Cubic Rb3PTe4 from first principles

This crystal was built from Na3PTe4 (I-43m; itself a constructed crystal) by replacing Na by Rb.

r2SCAN: meta-GGA DFT (VASP), gave the structure
HSE06: hybrid DFT (VASP), at the r2SCAN geometry
PBEsol: plane-wave DFT (VASP), relaxed for itself

Computing times, on virtual CPUs of a shared Intel Xeon server
Method | k-points | One run
r2SCAN (VASP) | 7×7×7 | not given
r2SCAN (GPAW) | 7×7×7 | 3.8 min on 4 CPUs
PBEsol (VASP) | 7×7×7 | not given
SCAN (GPAW) | 7×7×7 | 4.8 min on 2 CPUs
HLE17 (VASP) | 7×7×7 | not given
HSE06 (VASP) | 6×6×6 | not given
TPSSh (VASP) | 4×4×4 | not given
One run is the wall time to compute the 8-atom cell from scratch, at fixed geometry with those k-points, plus any analysis of its bands, orbitals and charges, which differs between methods. HSE06 (VASP) takes its exact exchange from every second k-point along each axis.

Spin-orbit coupling is left out of the properties listed below, though the crystal holds Te. The formation energy's elemental references include orthorhombic P.

The crystal is cubic (I-43m). Its primitive cell in POSCAR format:
Rb3PTe4
1.0
-4.3935 4.3935 4.3935
4.3935 -4.3935 4.3935
4.3935 4.3935 -4.3935
Rb P Te
3 1 4
Direct
0.5 0.5 0
0.5 0 0.5
0 0.5 0.5
0 0 0
0.3266 0 0
0 0.3266 0
0.6734 0.6734 0.6734
0 0 0.3266

Rb has 4 Te at 3.59 Å.

Property | Method and value
Band gap (eV) | r2SCAN gives 0.98, HSE06 gives 1.53, PBEsol gives 0.59
Formation energy (eV/atom) | r2SCAN gives −0.754, PBEsol gives −0.565
Volume per atom (Å³) | r2SCAN gives 42.40, PBEsol gives 40.13
Harmonic-mean electron mass (m_e) | r2SCAN gives 0.614, PBEsol gives 0.537
Harmonic-mean hole mass (m_e) | r2SCAN gives 1.08, PBEsol gives 0.99
Highest TO phonon at Γ (cm⁻¹) | r2SCAN gives 330, PBEsol gives 330

In r2SCAN the gap is direct; the valence edge is mainly Te p; the conduction edge is mainly Te p and P s. HLE17 in the program VASP disagrees on the harmonic-mean electron mass, giving 0.870 m_e.

At 0 K, r2SCAN finds a vibration that is very soft or unstable.